Relaxed crystal structures

TiNb2O6 (P321), relaxed in r2SCAN:
{"group": "P321", "cell": {"a": 8.675, "c": 4.652}, "sites": [["Ti", "1a", 0, 0, 0], ["Ti", "2d", "1/3", "2/3", 0.4917], ["Nb", "3e", 0.6392, 0, 0], ["Nb", "3f", 0.3099, 0, 0.5], ["O", "6g", 0.1065, 0.8833, 0.7727], ["O", "6g", 0.1108, 0.549, 0.7373], ["O", "6g", 0.2115, 0.7732, 0.2623]]}

TiNb2O6 (P42nm), relaxed in r2SCAN:
{"group": "P4_2nm", "cell": {"a": 4.792, "c": 8.895}, "sites": [["Ti", "2a", 0, 0, 0.012], ["Nb", "2a", 0, 0, 0.351], ["Nb", "2a", 0, 0, 0.6616], ["O", "4c", 0.2813, 0.2813, -0.0021], ["O", "4c", 0.2962, 0.2962, 0.3364], ["O", "4c", 0.2957, 0.2957, 0.663]]}

ZrNb2O6 (P42/mnm), relaxed in r2SCAN:
{"group": "P4_2/mnm", "cell": {"a": 4.926, "c": 9.048}, "sites": [["Zr", "2a", 0, 0, 0], ["Nb", "4e", 0, 0, 0.3475], ["O", "4f", 0.2894, 0.2894, 0], ["O", "8j", 0.2877, 0.2877, 0.3292]]}

Bi2WO6 (Aea2), relaxed in r2SCAN:
{"group": "Aea2", "cell": {"a": 5.497, "b": 16.555, "c": 5.518}, "sites": [["Bi", "8b", 0.0246, 0.1733, 0], ["W", "4a", 0, 0, 0.4634], ["O", "8b", 0.0776, 0.1071, 0.3889], ["O", "8b", 0.2342, 0.2495, 0.7132], ["O", "8b", 0.2433, 0.4794, 0.1707]]}

Bi2WO6 (Pca21), relaxed in r2SCAN:
{"group": "Pca2_1", "cell": {"a": 5.48, "b": 16.568, "c": 5.5}, "sites": [["Bi", "4a", 0.5242, 0.4232, 0.9678], ["Bi", "4a", 0.4772, 0.0768, 0.9761], ["W", "4a", 0.0042, 0.2497, 0.0058], ["O", "4a", 0.0701, 0.1422, 0.0853], ["O", "4a", 0.2644, 1.0003, 0.2624], ["O", "4a", 0.2352, 0.5005, 0.2528], ["O", "4a", 0.7149, 0.2306, 0.2713], ["O", "4a", 0.2283, 0.2688, 0.3258], ["O", "4a", 0.5755, 0.357, 0.5738]]}

Bi2WO6 (Pca21), relaxed in PBEsol:
{"group": "Pca2_1", "cell": {"a": 5.451, "b": 16.514, "c": 5.455}, "sites": [["Bi", "4a", 0.5225, 0.4228, 0.9678], ["Bi", "4a", 0.4783, 0.0771, 0.9818], ["W", "4a", 0.0046, 0.2496, 0.0016], ["O", "4a", 0.0708, 0.1414, 0.0806], ["O", "4a", 0.2595, 0.9989, 0.2592], ["O", "4a", 0.2401, 0.4991, 0.245], ["O", "4a", 0.7108, 0.2303, 0.2582], ["O", "4a", 0.2222, 0.269, 0.323], ["O", "4a", 0.577, 0.3575, 0.5659]]}

ZrTi2O6 (P1), relaxed in r2SCAN:
{"group": "P1", "cell": {"a": 4.721, "b": 5.544, "c": 15.002, "alpha": 89.94, "beta": 88.8, "gamma": 89.93}, "sites": [["Zr", "1a", 0, 0, 0], ["Zr", "1a", 0.0108, 0.9789, 0.3289], ["Zr", "1a", 0.4954, 0.1112, 0.5041], ["Zr", "1a", 0.9803, 0.595, 0.8342], ["Ti", "1a", 0.4764, 0.489, 0.664], ["Ti", "1a", 0.5022, 0.4764, 0.3324], ["Ti", "1a", 0.4988, 0.4731, 1.0024], ["Ti", "1a", 0.4814, 0.123, 0.8305], ["Ti", "1a", 0.5136, 0.1151, 0.1677], ["Ti", "1a", 0.9873, 0.6203, 0.5009], ["Ti", "1a", 1.0081, 0.6047, 0.1646], ["Ti", "1a", 0.9811, 0.9838, 0.6707], ["O", "1a", 0.186, 0.9127, 0.5623], ["O", "1a", 0.2023, 0.6887, 0.7183], ["O", "1a", 0.2315, 0.6754, 0.0566], ["O", "1a", 0.2268, 0.9047, 0.8852], ["O", "1a", 0.2505, 0.9011, 0.2165], ["O", "1a", 0.2469, 0.6807, 0.3939], ["O", "1a", 0.226, 0.1918, 0.7287], ["O", "1a", 0.2728, 0.4139, 0.2248], ["O", "1a", 0.2549, 0.421, 0.5584], ["O", "1a", 0.2598, 0.3918, 0.9027], ["O", "1a", 0.29, 0.1973, 0.3887], ["O", "1a", 0.309, 0.1849, 0.0624], ["O", "1a", 0.6663, 0.4175, 0.7723], ["O", "1a", 0.7154, 0.1908, 0.2729], ["O", "1a", 0.7207, 0.2028, 0.9309], ["O", "1a", 0.713, 0.1907, 0.6181], ["O", "1a", 0.7413, 0.4151, 0.4414], ["O", "1a", 0.7562, 0.4023, 0.1044], ["O", "1a", 0.7387, 0.686, 0.6071], ["O", "1a", 0.7535, 0.6922, 0.949], ["O", "1a", 0.7458, 0.9162, 0.7766], ["O", "1a", 0.7807, 0.9062, 0.117], ["O", "1a", 0.7817, 0.6683, 0.2739], ["O", "1a", 0.7845, 0.8968, 0.443]]}

BaV2O6 (C222), relaxed in LDA:
{"group": "C222", "cell": {"a": 8.337, "b": 12.376, "c": 7.765}, "sites": [["Ba", "2a", 0, 0, 0], ["Ba", "4h", 0, 0.1632, 0.5], ["V", "4k", 0.25, 0.25, 0.9322], ["V", "8l", 0.1785, 0.4273, 0.2616], ["O", "4j", 0, 0.5, 0.2507], ["O", "8l", 0.0906, 0.2274, 0.8144], ["O", "8l", 0.1635, 0.0039, 0.698], ["O", "8l", 0.1724, 0.3388, 0.4161], ["O", "8l", 0.2279, 0.3689, 0.0594]]}
